Relaxed structures: R-3m Ba3V2O8(01-12) on I4/mmm BaO2(001)

2 cells of Ba3V2O8(01-12) on 6 of BaO2(001), with [01-1-1] along [100]; the film is strained by −1.1% and −3.2% in the plane and +2.2% along its normal. The learned potential PET-MAD placed the film on the substrate, for up to three pairs of terminations. DFT then relaxed up to 6 Å on each side of the interface, with the rest of the substrate held and the rest of the film rigid, and the same atoms of each slab alone.

The interface (60 Ba, 136 O and 16 V atoms), relaxed in r2SCAN+rVV10:
212
Lattice="7.5807 0 0 0 11.3711 0 0 0 51.84" pbc="T T F"
O 3.787 3.781 6.573
O 7.577 3.781 6.573
O 3.787 7.572 6.573
O 7.577 7.572 6.573
O 3.787 11.362 6.573
O 7.577 11.362 6.573
Ba 1.89 1.882 7.332
Ba 5.68 1.882 7.332
Ba 1.89 5.672 7.332
Ba 5.68 5.672 7.332
Ba 1.89 9.462 7.332
Ba 5.68 9.462 7.332
O 3.784 3.783 8.067
O 7.574 3.783 8.067
O 3.784 7.573 8.067
O 7.574 7.573 8.067
O 3.784 11.364 8.067
O 7.574 11.364 8.067
O 1.892 1.897 9.97
O 5.683 1.897 9.97
O 1.892 5.687 9.97
O 5.683 5.687 9.97
O 1.892 9.477 9.97
O 5.683 9.477 9.97
Ba 3.787 3.784 10.712
Ba 7.577 3.784 10.712
Ba 3.787 7.574 10.712
Ba 7.577 7.574 10.712
Ba 3.787 11.365 10.712
Ba 7.577 11.365 10.712
O 1.895 1.895 11.449
O 5.686 1.895 11.449
O 1.895 5.686 11.449
O 5.686 5.686 11.449
O 1.895 9.476 11.449
O 5.686 9.476 11.449
O 0 0 13.365
O 3.79 0 13.365
O 0 3.79 13.365
O 3.79 3.79 13.365
O 0 7.581 13.365
O 3.79 7.581 13.365
Ba 1.895 1.895 14.11
Ba 5.686 1.895 14.11
Ba 1.895 5.686 14.11
Ba 5.686 5.686 14.11
Ba 1.895 9.476 14.11
Ba 5.686 9.476 14.11
O 0 0 14.855
O 3.79 0 14.855
O 0 3.79 14.855
O 3.79 3.79 14.855
O 0 7.581 14.855
O 3.79 7.581 14.855
O 1.895 1.895 16.772
O 5.686 1.895 16.772
O 1.895 5.686 16.772
O 5.686 5.686 16.772
O 1.895 9.476 16.772
O 5.686 9.476 16.772
Ba 0 0 17.517
Ba 3.79 0 17.517
Ba 0 3.79 17.517
Ba 3.79 3.79 17.517
Ba 0 7.581 17.517
Ba 3.79 7.581 17.517
O 1.895 1.895 18.262
O 5.686 1.895 18.262
O 1.895 5.686 18.262
O 5.686 5.686 18.262
O 1.895 9.476 18.262
O 5.686 9.476 18.262
O 0 0 20.178
O 3.79 0 20.178
O 0 3.79 20.178
O 3.79 3.79 20.178
O 0 7.581 20.178
O 3.79 7.581 20.178
Ba 1.922 1.866 20.908
Ba 5.661 1.87 20.887
Ba 1.916 5.715 20.916
Ba 5.665 5.709 20.918
Ba 1.92 9.473 20.978
Ba 5.668 9.472 20.988
O 0.022 3.811 21.627
O 3.771 3.817 21.652
O 0.01 7.577 21.666
O 3.785 7.576 21.673
O 0.009 11.363 21.659
O 3.787 11.356 21.669
O 5.618 1.921 23.477
O 1.96 1.883 23.574
O 5.648 5.667 23.629
O 1.937 5.709 23.746
O 5.672 9.457 23.779
O 1.997 9.446 23.863
Ba 7.575 3.733 24.018
Ba 7.564 0.118 24.293
Ba 3.78 3.777 24.253
Ba 7.564 7.506 24.359
Ba 3.85 0.059 24.687
Ba 3.858 7.545 24.822
O 5.72 2.026 24.953
O 1.853 1.985 25.058
O 5.772 5.505 25.107
O 1.779 5.511 25.22
O 1.797 9.506 25.334
O 5.848 9.505 25.262
O 7.209 0.8 26.937
O 7.139 7.109 27.066
O 4.482 0.487 27.372
Ba 0.141 4.349 27.352
Ba 0.331 9.708 27.452
O 4.396 7.402 27.566
V 5.944 1.082 28.019
V 5.917 7.099 28.246
O 5.922 2.75 28.519
O 1.545 2.759 29.019
O 1.622 5.552 29.088
O 6.048 5.605 29.12
O 1.761 8.445 29.225
Ba 4.006 9.88 29.166
O 1.699 11.226 29.166
O 6.242 8.398 29.327
O 6.223 0.053 29.386
Ba 3.866 4.122 29.387
V 1.851 1.354 29.947
V 1.897 6.956 30.029
O 3.432 1.499 30.572
O 3.432 6.806 30.733
Ba 0.172 4.145 31.04
Ba 0.208 9.859 31.056
O 0.737 1.379 31.262
O 0.731 6.941 31.288
O 5.162 4.086 31.684
O 5.124 9.812 31.666
Ba 5.667 1.256 31.859
Ba 5.698 7.009 31.871
O 2.44 4.153 32.242
O 2.422 9.863 32.3
V 3.978 4.142 32.941
V 3.978 9.828 32.941
O 7.226 2.726 33.646
O 7.256 5.494 33.618
O 7.226 8.411 33.646
O 7.256 11.179 33.618
Ba 1.916 1.283 33.775
Ba 1.916 6.968 33.775
O 4.146 2.772 33.941
O 4.193 5.538 33.911
O 4.146 8.457 33.941
O 4.193 11.223 33.911
V 7.432 4.123 34.617
V 7.432 9.809 34.617
O 1.387 4.181 35.323
O 1.387 9.866 35.323
Ba 5.724 1.295 35.662
Ba 5.724 6.981 35.662
O 6.276 4.086 35.883
O 6.276 9.771 35.883
O 3.089 1.329 36.282
O 3.089 7.014 36.282
Ba 3.642 4.129 36.509
Ba 3.642 9.814 36.509
O 0.395 1.261 36.854
O 0.395 6.946 36.854
V 1.935 1.299 37.552
V 1.935 6.985 37.552
O 5.213 2.651 38.229
O 5.213 8.337 38.229
O 5.184 5.568 38.258
O 5.184 11.254 38.258
Ba 7.454 4.125 38.386
Ba 7.454 9.811 38.386
O 2.151 2.695 38.523
O 2.151 8.38 38.523
O 2.103 5.614 38.553
O 2.103 11.3 38.553
V 5.389 1.281 39.228
V 5.389 6.966 39.228
O 6.926 1.278 39.922
O 6.926 6.964 39.922
Ba 3.674 4.135 40.307
Ba 3.674 9.821 40.307
O 4.223 1.297 40.488
O 4.223 6.983 40.488
O 1.048 4.122 40.926
O 1.048 9.808 40.926
Ba 1.607 1.289 41.112
Ba 1.607 6.975 41.112
O 5.947 4.128 41.474
O 5.947 9.814 41.474
V 7.479 4.13 42.206
V 7.479 9.816 42.206
Ba 5.42 1.283 42.85
Ba 5.42 6.969 42.85
O 3.16 2.697 42.976
O 3.151 5.573 42.983
O 3.16 8.382 42.976
O 3.151 11.258 42.983
O 0.116 2.681 43.086
O 0.122 5.583 43.078
O 0.116 8.367 43.086
O 0.122 11.268 43.078
V 3.445 4.132 43.932
V 3.445 9.818 43.932
O 5.045 4.143 44.391
O 5.045 9.828 44.391
Ba 1.644 1.302 44.695
Ba 1.644 6.988 44.695
O 2.368 4.11 45.242
O 2.368 9.796 45.242

The strained slab of R-3m Ba3V2O8(01-12) alone (24 Ba, 64 O and 16 V atoms), relaxed in r2SCAN+rVV10:
104
Lattice="7.5807 0 0 0 11.3711 0 0 0 32" pbc="T T F"
O 7.034 1.004 6.848
O 7.034 6.693 6.85
Ba 0.161 4.112 7.351
Ba 0.161 9.795 7.351
O 4.369 0.787 7.621
O 4.368 6.476 7.625
V 5.921 1.159 8.116
V 5.921 6.846 8.118
O 6.077 2.754 8.836
O 6.077 8.439 8.84
O 1.691 2.76 8.994
O 1.615 5.542 9.017
O 1.692 8.446 8.995
O 1.615 11.228 9.017
Ba 3.94 4.275 9.25
Ba 3.94 9.962 9.249
O 6.284 5.613 9.289
O 6.284 11.3 9.29
V 1.874 1.304 9.882
V 1.874 6.989 9.882
O 3.416 1.227 10.594
O 3.415 6.911 10.595
Ba 0.199 4.124 10.975
Ba 0.199 9.81 10.975
O 0.733 1.349 11.167
O 0.732 7.034 11.167
O 5.165 4.088 11.61
O 5.165 9.774 11.61
Ba 5.695 1.278 11.783
Ba 5.695 6.964 11.783
O 2.453 4.159 12.169
O 2.453 9.845 12.169
V 3.989 4.132 12.862
V 3.989 9.818 12.862
O 7.268 5.484 13.539
O 7.268 11.169 13.539
O 7.238 2.715 13.568
O 7.238 8.401 13.568
Ba 1.928 1.272 13.696
Ba 1.928 6.958 13.696
O 4.205 5.528 13.832
O 4.205 11.213 13.832
O 4.157 2.761 13.862
O 4.157 8.447 13.862
V 7.443 4.113 14.538
V 7.443 9.799 14.538
O 1.399 4.17 15.244
O 1.399 9.856 15.244
Ba 5.736 1.285 15.583
Ba 5.736 6.971 15.583
O 6.287 4.075 15.804
O 6.287 9.761 15.804
O 3.101 1.319 16.203
O 3.101 7.004 16.203
Ba 3.653 4.119 16.43
Ba 3.653 9.804 16.43
O 0.407 1.251 16.775
O 0.407 6.936 16.775
V 1.947 1.289 17.474
V 1.947 6.975 17.474
O 5.225 2.641 18.15
O 5.195 5.558 18.179
O 5.225 8.326 18.15
O 5.195 11.244 18.179
Ba 7.466 4.115 18.308
Ba 7.466 9.801 18.308
O 2.162 2.685 18.444
O 2.162 8.37 18.444
O 2.115 5.604 18.474
O 2.115 11.29 18.474
V 5.401 1.27 19.149
V 5.401 6.956 19.149
O 6.938 1.268 19.843
O 6.938 6.954 19.843
Ba 3.686 4.125 20.228
Ba 3.686 9.811 20.228
O 4.234 1.287 20.409
O 4.234 6.973 20.409
O 1.06 4.112 20.848
O 1.06 9.798 20.848
Ba 1.618 1.279 21.033
Ba 1.618 6.965 21.033
O 5.959 4.118 21.396
O 5.959 9.803 21.396
V 7.49 4.12 22.127
V 7.49 9.806 22.127
Ba 5.431 1.273 22.771
Ba 5.431 6.959 22.771
O 3.172 2.686 22.897
O 3.163 5.562 22.904
O 3.172 8.372 22.897
O 3.163 11.248 22.904
O 0.128 2.671 23.007
O 0.134 5.572 23
O 0.128 8.357 23.007
O 0.134 11.258 23
V 3.457 4.122 23.854
V 3.457 9.808 23.854
O 5.056 4.133 24.312
O 5.056 9.818 24.312
Ba 1.655 1.292 24.616
Ba 1.655 6.978 24.616
O 2.38 4.1 25.163
O 2.38 9.786 25.163
